Relaxed structures from a DFT study of gaseous SiF2(OEt); name: ethoxodifluorosilicon

They can include metastable forms and fragments. An ion may have rearranged or come apart. Learned potentials proposed many of the starting structures.

The neutral form of SiF2(OEt) (2 C, 2 F, 5 H, 1 O and 1 Si atoms, doublet), relaxed in ωB97X-D3(BJ):
11
pbc="F F F"
Si -1.712 -1.304 -0.798
F -1.922 -1.478 -2.367
F -2.898 -0.373 -0.259
C 1.458 0.805 0.313
C 0.201 0.019 0.618
O -0.284 -0.56 -0.6
H 2.221 0.151 -0.115
H 1.245 1.603 -0.4
H 1.853 1.25 1.23
H 0.409 -0.781 1.336
H -0.571 0.668 1.042

The cation of SiF2(OEt) (2 C, 2 F, 5 H, 1 O and 1 Si atoms, charge +1, singlet), relaxed in ωB97X-D3(BJ):
11
pbc="F F F"
Si 0.667 1.843 -0.323
F 2.093 1.296 -0.498
F 0.545 3.361 -0.504
C 0.157 -1.35 0.09
C -0.995 -0.398 0.258
O -0.576 1.014 0.007
H 0.957 -1.15 0.808
H -0.207 -2.362 0.28
H 0.555 -1.329 -0.928
H -1.396 -0.371 1.269
H -1.798 -0.555 -0.459

The anion of SiF2(OEt) (2 C, 2 F, 5 H, 1 O and 1 Si atoms, charge -1, singlet), relaxed in ωB97X-D3(BJ):
11
pbc="F F F"
Si -0.697 0.573 2.29
F -2.076 -0.312 1.877
F 0.231 -0.777 2.708
C 0.603 0.306 -1.532
C 0.036 -0.231 -0.225
O -0.078 0.816 0.704
H 1.589 0.748 -1.364
H -0.051 1.084 -1.937
H 0.699 -0.494 -2.277
H -0.946 -0.691 -0.408
H 0.69 -1.023 0.166
